Relaxed crystal structures

La2CuFeO6 (P21/c), relaxed in r2SCAN+U:
{"group": "P2_1/n", "cell": {"a": 5.529, "b": 5.503, "c": 7.781, "beta": 90.02}, "sites": [["La", "4e", 0.9946, 0.0243, 0.2504], ["Fe", "2c", 0, 0.5, 0], ["Cu", "2b", 0.5, 0, 0], ["O", "4e", 0.0687, 0.4908, 0.249], ["O", "4e", 0.726, 0.2766, 0.0367], ["O", "4e", 0.2235, 0.225, 0.9631]]}

Ac2CuFeO6 (R-3), relaxed in r2SCAN+U:
{"group": "R-3", "cell": {"a": 5.592, "c": 13.629}, "sites": [["Ac", "6c", 0, 0, 0.2501], ["Fe", "3a", 0, 0, 0], ["Cu", "3b", 0, 0, 0.5], ["O", "18f", 0.5283, 0.0018, 0.2504]]}

Ca2FeReO6 (P21/c), relaxed in r2SCAN+U:
{"group": "P2_1/n", "cell": {"a": 5.416, "b": 5.641, "c": 7.631, "beta": 89.36}, "sites": [["Ca", "4e", 0.9862, 0.0593, 0.2464], ["Fe", "2c", 0, 0.5, 0], ["Re", "2b", 0.5, 0, 0], ["O", "4e", 0.0946, 0.4701, 0.2543], ["O", "4e", 0.6779, 0.2785, 0.0485], ["O", "4e", 0.2101, 0.1895, 0.9519]]}

Mg2FeOsO6 (R3), relaxed in r2SCAN+U:
{"group": "R3", "cell": {"a": 5.106, "c": 13.732}, "sites": [["Mg", "3a", 0, 0, 0.286], ["Mg", "3a", 0, 0, 0.7904], ["Fe", "3a", 0, 0, 0.0002], ["Os", "3a", 0, 0, 0.4914], ["O", "9b", 0.0413, 0.3593, 0.0645], ["O", "9b", 0.6549, 0.9618, 0.5619]]}

Mg2FeRuO6 (R3), relaxed in r2SCAN+U:
{"group": "R3", "cell": {"a": 5.091, "c": 13.684}, "sites": [["Mg", "3a", 0, 0, 0.286], ["Mg", "3a", 0, 0, 0.7883], ["Fe", "3a", 0, 0, -0.0002], ["Ru", "3a", 0, 0, 0.4914], ["O", "9b", 0.0416, 0.359, 0.0626], ["O", "9b", 0.6552, 0.9605, 0.5603]]}

Mg2FeTcO6 (R3), relaxed in r2SCAN+U:
{"group": "R3", "cell": {"a": 5.099, "c": 13.733}, "sites": [["Mg", "3a", 0, 0, 0.286], ["Mg", "3a", 0, 0, 0.788], ["Fe", "3a", 0, 0, -0.0013], ["Tc", "3a", 0, 0, 0.4916], ["O", "9b", 0.0429, 0.359, 0.0634], ["O", "9b", 0.6577, 0.963, 0.561]]}

Zn2FeRuO6 (R3), relaxed in r2SCAN+U:
{"group": "R3", "cell": {"a": 5.122, "c": 13.603}, "sites": [["Zn", "3a", 0, 0, 0.284], ["Zn", "3a", 0, 0, 0.7825], ["Fe", "3a", 0, 0, 0.0034], ["Ru", "3a", 0, 0, 0.4985], ["O", "9b", 0.0442, 0.3561, 0.0711], ["O", "9b", 0.6588, 0.9609, 0.5694]]}

Y2CuFeO6 (P21/c), relaxed in r2SCAN+U:
{"group": "P2_1/n", "cell": {"a": 5.245, "b": 5.57, "c": 7.532, "beta": 90.35}, "sites": [["Y", "4e", 0.9811, 0.0713, 0.2504], ["Fe", "2c", 0, 0.5, 0], ["Cu", "2b", 0.5, 0, 0], ["O", "4e", 0.1062, 0.4649, 0.2499], ["O", "4e", 0.6949, 0.3044, 0.0537], ["O", "4e", 0.1928, 0.1984, 0.945]]}

Mg2FeRuO6 (R3), relaxed in r2SCAN+U:
{"group": "R3", "cell": {"a": 5.102, "c": 13.828}, "sites": [["Mg", "3a", 0, 0, 0.358], ["Mg", "3a", 0, 0, 0.6455], ["Fe", "3a", 0, 0, 0.1495], ["Ru", "3a", 0, 0, 0.8494], ["O", "9b", 0.3212, 0.025, 0.2512], ["O", "9b", 0.6977, 0.9952, 0.757]]}

Mg2FeRuO6 (R32), relaxed in r2SCAN+U:
{"group": "R32", "cell": {"a": 5.098, "c": 27.702}, "sites": [["Ru", "6c", 0, 0, 0.0509], ["Fe", "6c", 0, 0, 0.4522], ["Mg", "6c", 0, 0, 0.1943], ["Mg", "6c", 0, 0, 0.3011], ["O", "9d", 0.7091, 0, 0], ["O", "9e", 0.7058, 0, 0.5], ["O", "18f", 0.3269, 0.0137, 0.2508]]}
